Relaxed surfaces of Pt4InSb3 (P63/mmc)

Miller indices refer to the conventional cell with roughly a = 8.3 Å, c = 5.5 Å. A slab's termination, or an adsorbate's site, needn't be the most stable one. Unless it was free, the lattice is the bulk crystal's, which may come from another functional.

A (10-10) slab (4 In, 16 Pt and 12 Sb atoms), relaxed in RPBE with the first 16 atoms held:
32
Lattice="5.58 0 0 0 8.463 0 0 0 27.7876" pbc="T T F"
In 1.395 4.231 5.949
Sb 1.395 0 6.028
Pt 2.791 2.071 7.231
Pt 5.579 2.071 7.231
Pt 2.791 6.392 7.231
Pt 5.579 6.392 7.231
Sb 4.185 4.231 8.28
In 4.185 0 8.352
Sb 1.395 2.097 9.574
Sb 1.395 6.366 9.574
Pt 0 0 10.806
Pt 2.79 0 10.806
Pt 0 4.231 10.806
Pt 2.79 4.231 10.806
Sb 4.185 2.097 12.038
Sb 4.185 6.366 12.038
In 1.395 0 13.222
Sb 1.395 4.231 13.236
Pt 0.012 2.119 14.452
Pt 2.778 2.119 14.452
Pt 0.012 6.344 14.452
Pt 2.778 6.344 14.452
Sb 4.185 0 15.583
In 4.185 4.231 15.659
Sb 1.395 2.144 16.953
Sb 1.395 6.319 16.953
Pt 0 0 17.983
Pt 2.79 0 17.983
Pt 0 4.231 18.057
Pt 2.79 4.231 18.057
Sb 4.185 2.108 19.196
Sb 4.185 6.354 19.196

A (10-10) slab (4 In, 16 Pt and 12 Sb atoms), relaxed in RPBE with the first 16 atoms held:
32
Lattice="5.58 0 0 0 8.463 0 0 0 27.7876" pbc="T T F"
Sb 4.185 2.114 6.053
Sb 4.185 6.348 6.053
Pt 0.006 0 7.248
Pt 2.784 0 7.248
Pt 0 4.231 7.203
Pt 2.79 4.231 7.203
Sb 1.395 2.144 8.313
Sb 1.395 6.319 8.313
Sb 4.185 0 9.617
In 4.185 4.231 9.595
Pt 0 2.116 10.817
Pt 2.79 2.116 10.817
Pt 0 6.347 10.817
Pt 2.79 6.347 10.817
In 1.395 0 12.038
Sb 1.395 4.231 12.017
Sb 4.185 2.085 13.225
Sb 4.185 6.378 13.225
Pt 2.791 0 14.452
Pt 5.579 0 14.452
Pt 2.8 4.231 14.452
Pt 5.57 4.231 14.452
Sb 1.395 2.104 15.672
Sb 1.395 6.359 15.672
In 4.185 0 16.911
Sb 4.185 4.231 16.981
Pt 0.001 2.074 18.02
Pt 2.789 2.074 18.02
Pt 0.001 6.389 18.02
Pt 2.789 6.389 18.02
Sb 1.395 0 19.221
In 1.395 4.231 19.312

A (10-10) slab with H added as an adsorbate (1 H, 8 In, 32 Pt and 24 Sb atoms), relaxed in RPBE with the first 32 atoms held:
65
Lattice="5.58 8.463 0 -5.58 8.463 0 0 0 27.7876" pbc="T T F"
Sb -1.395 2.114 6.053
Sb -1.395 6.348 6.053
Sb 4.185 6.348 6.053
Sb -1.395 10.577 6.053
Pt -2.79 4.231 7.203
Pt 0 4.231 7.203
Pt 2.79 4.231 7.203
Pt -5.574 8.463 7.248
Pt -2.796 8.463 7.248
Pt 0.006 8.463 7.248
Pt 2.784 8.463 7.248
Pt 0 12.694 7.203
Sb 1.395 2.144 8.313
Sb 1.395 6.319 8.313
Sb 1.395 10.607 8.313
Sb 1.395 14.782 8.313
In -1.395 4.231 9.595
Sb -1.395 8.463 9.617
Sb 4.185 8.463 9.617
In -1.395 12.694 9.595
Pt 0 2.116 10.817
Pt -2.79 6.347 10.817
Pt 0 6.347 10.817
Pt 2.79 6.347 10.817
Pt -2.79 10.579 10.817
Pt 0 10.579 10.817
Pt 2.79 10.579 10.817
Pt 0 14.81 10.817
Sb 1.395 4.231 12.017
In -4.185 8.463 12.038
In 1.395 8.463 12.038
Sb 1.395 12.694 12.017
Sb -1.395 6.369 13.225
Sb 4.185 6.393 13.228
Sb -1.395 10.547 13.222
Sb 4.185 10.547 13.235
Pt -2.778 12.705 14.432
Pt -0.012 12.705 14.432
Pt -2.782 4.224 14.465
Pt -0.008 4.224 14.465
Pt -5.577 8.466 14.473
Pt -2.788 8.46 14.453
Pt -0.002 8.46 14.453
Pt 2.787 8.466 14.473
Sb -4.182 6.358 15.685
Sb 1.392 6.358 15.685
Sb -4.166 10.566 15.69
Sb 1.376 10.566 15.69
In -1.395 8.468 16.894
In 4.185 8.46 16.928
Sb -1.395 4.236 17.003
Sb -1.395 12.684 16.964
Pt 0.013 2.078 18.021
Pt -2.79 6.415 18.042
Pt 0 6.415 18.042
Pt 2.794 6.363 18.018
Pt 2.777 10.541 18.021
Pt -0.004 14.826 18.018
Pt -2.803 10.515 18.145
Pt 0.013 10.515 18.145
H -1.395 10.375 19.215
In 1.363 4.25 19.347
Sb -4.244 8.425 19.278
Sb 1.454 8.425 19.278
In 1.427 12.713 19.347

A (10-10) slab with H added as an adsorbate (1 H, 8 In, 32 Pt and 24 Sb atoms), relaxed in RPBE with the first 32 atoms held:
65
Lattice="5.58 8.463 0 -5.58 8.463 0 0 0 27.7876" pbc="T T F"
In 1.395 4.231 5.949
In 1.395 12.694 5.949
Sb -4.185 8.463 6.028
Sb 1.395 8.463 6.028
Pt -0.001 2.071 7.231
Pt -2.789 6.392 7.231
Pt -0.001 6.392 7.231
Pt 2.791 6.392 7.231
Pt -2.789 10.534 7.231
Pt -0.001 10.534 7.231
Pt 2.791 10.534 7.231
Pt -0.001 14.855 7.231
Sb -1.395 4.231 8.28
Sb -1.395 12.694 8.28
In -1.395 8.463 8.352
In 4.185 8.463 8.352
Sb -4.185 6.366 9.574
Sb 1.395 6.366 9.574
Sb -4.185 10.56 9.574
Sb 1.395 10.56 9.574
Pt 0 0 10.806
Pt -2.79 4.231 10.806
Pt 0 4.231 10.806
Pt 2.79 4.231 10.806
Pt -2.79 8.463 10.806
Pt 0 8.463 10.806
Pt 2.79 8.463 10.806
Pt 0 12.694 10.806
Sb -1.395 6.366 12.038
Sb 4.185 6.366 12.038
Sb -1.395 10.56 12.038
Sb 4.185 10.56 12.038
Sb 1.395 4.254 13.245
In -4.185 8.463 13.228
In 1.395 8.463 13.229
Sb 1.395 12.672 13.245
Pt 0.012 2.131 14.429
Pt -2.802 6.332 14.429
Pt -2.802 10.594 14.429
Pt 0.012 14.795 14.429
Pt 0.006 6.359 14.472
Pt 2.784 6.359 14.472
Pt 0.006 10.567 14.472
Pt 2.784 10.567 14.472
Sb -1.415 8.463 15.603
Sb 4.205 8.463 15.603
In -1.395 4.231 15.661
In -1.395 12.694 15.661
Sb 1.395 2.146 16.912
Sb 1.395 14.78 16.912
Sb 1.395 6.317 16.973
Sb 1.395 10.609 16.973
Pt -0.009 8.463 17.99
Pt 2.799 8.463 17.99
Pt 0.001 0 18.074
Pt 0.003 4.199 18.055
Pt -2.793 4.264 18.055
Pt -2.791 8.463 18.074
Pt -2.793 12.661 18.055
Pt 0.003 12.727 18.055
Sb -1.359 6.325 19.24
Sb 4.149 6.325 19.24
H -4.185 8.463 19.19
Sb -1.359 10.601 19.24
Sb 4.149 10.601 19.24

A (10-10) slab with CO added as an adsorbate (1 C, 8 In, 1 O, 32 Pt and 24 Sb atoms), relaxed in RPBE with the first 32 atoms held:
66
Lattice="5.58 8.463 0 -5.58 8.463 0 0 0 27.7876" pbc="T T F"
Sb -1.395 2.114 6.053
Sb -1.395 6.348 6.053
Sb 4.185 6.348 6.053
Sb -1.395 10.577 6.053
Pt -2.79 4.231 7.203
Pt 0 4.231 7.203
Pt 2.79 4.231 7.203
Pt -5.574 8.463 7.248
Pt -2.796 8.463 7.248
Pt 0.006 8.463 7.248
Pt 2.784 8.463 7.248
Pt 0 12.694 7.203
Sb 1.395 2.144 8.313
Sb 1.395 6.319 8.313
Sb 1.395 10.607 8.313
Sb 1.395 14.782 8.313
In -1.395 4.231 9.595
Sb -1.395 8.463 9.617
Sb 4.185 8.463 9.617
In -1.395 12.694 9.595
Pt 0 2.116 10.817
Pt -2.79 6.347 10.817
Pt 0 6.347 10.817
Pt 2.79 6.347 10.817
Pt -2.79 10.579 10.817
Pt 0 10.579 10.817
Pt 2.79 10.579 10.817
Pt 0 14.81 10.817
Sb 1.395 4.231 12.017
In -4.185 8.463 12.038
In 1.395 8.463 12.038
Sb 1.395 12.694 12.017
Sb -1.395 6.4 13.23
Sb 4.185 6.364 13.222
Sb -1.395 10.544 13.239
Sb 4.185 10.552 13.222
Pt -2.778 4.251 14.432
Pt -0.013 4.251 14.432
Pt 2.797 8.459 14.445
Pt 5.573 8.459 14.445
Pt -2.798 8.474 14.475
Pt 0.008 8.474 14.476
Pt -2.784 12.673 14.468
Pt -0.006 12.673 14.469
Sb 1.372 2.101 15.705
Sb 1.415 6.359 15.674
Sb 1.418 10.564 15.705
Sb 1.375 14.822 15.674
In -1.395 8.461 16.927
In 4.185 8.509 16.885
Sb -1.395 4.209 16.953
Sb -1.395 12.698 17.003
Pt -2.787 6.335 17.985
Pt -0.004 6.336 17.985
Pt 2.795 6.458 18.043
Pt -2.818 10.53 18.043
Pt 0.026 10.53 18.042
Pt -0.005 14.921 18.043
Pt -0.001 2.032 18.339
Pt 2.79 10.495 18.337
In 1.512 4.287 19.343
Sb -4.04 8.374 19.321
Sb 1.249 8.374 19.321
In 1.278 12.75 19.343
C 4.184 10.424 19.829
O 4.183 10.4 21.011

A (10-10) slab with CO added as an adsorbate (1 C, 8 In, 1 O, 32 Pt and 24 Sb atoms), relaxed in RPBE with the first 32 atoms held:
66
Lattice="5.58 8.463 0 -5.58 8.463 0 0 0 27.7876" pbc="T T F"
Sb -1.395 2.114 6.053
Sb -1.395 6.348 6.053
Sb 4.185 6.348 6.053
Sb -1.395 10.577 6.053
Pt -2.79 4.231 7.203
Pt 0 4.231 7.203
Pt 2.79 4.231 7.203
Pt -5.574 8.463 7.248
Pt -2.796 8.463 7.248
Pt 0.006 8.463 7.248
Pt 2.784 8.463 7.248
Pt 0 12.694 7.203
Sb 1.395 2.144 8.313
Sb 1.395 6.319 8.313
Sb 1.395 10.607 8.313
Sb 1.395 14.782 8.313
In -1.395 4.231 9.595
Sb -1.395 8.463 9.617
Sb 4.185 8.463 9.617
In -1.395 12.694 9.595
Pt 0 2.116 10.817
Pt -2.79 6.347 10.817
Pt 0 6.347 10.817
Pt 2.79 6.347 10.817
Pt -2.79 10.579 10.817
Pt 0 10.579 10.817
Pt 2.79 10.579 10.817
Pt 0 14.81 10.817
Sb 1.395 4.231 12.017
In -4.185 8.463 12.038
In 1.395 8.463 12.038
Sb 1.395 12.694 12.017
Sb -1.391 6.387 13.228
Sb 4.185 6.377 13.223
Sb -1.423 10.548 13.235
Sb 4.201 10.549 13.221
Pt -2.77 4.246 14.415
Pt 2.8 8.471 14.448
Pt -0.013 12.702 14.431
Pt 0 16.911 14.449
Pt 0 4.221 14.459
Pt -2.803 8.477 14.489
Pt -0.002 8.453 14.454
Pt -2.788 12.683 14.496
Sb 1.381 10.573 15.631
Sb -4.178 6.357 15.666
Sb 1.434 6.37 15.672
Sb 1.313 2.093 15.816
In -1.375 8.447 16.916
In 4.246 8.556 16.905
Sb -1.305 4.202 16.965
Sb -1.373 12.727 16.983
Pt -2.724 6.302 17.969
Pt 0.059 6.36 18.009
Pt 2.858 6.481 18.007
Pt 0.005 10.549 18.005
Pt 2.761 10.605 17.953
Pt 0.058 14.951 18.037
Pt -2.77 10.521 18.063
Pt -0.001 2.083 18.467
Sb 1.366 8.474 19.211
Sb -3.912 8.348 19.313
In 1.32 12.726 19.315
In 1.666 4.334 19.364
C -0.747 2.073 20.216
O -1.149 2.036 21.303
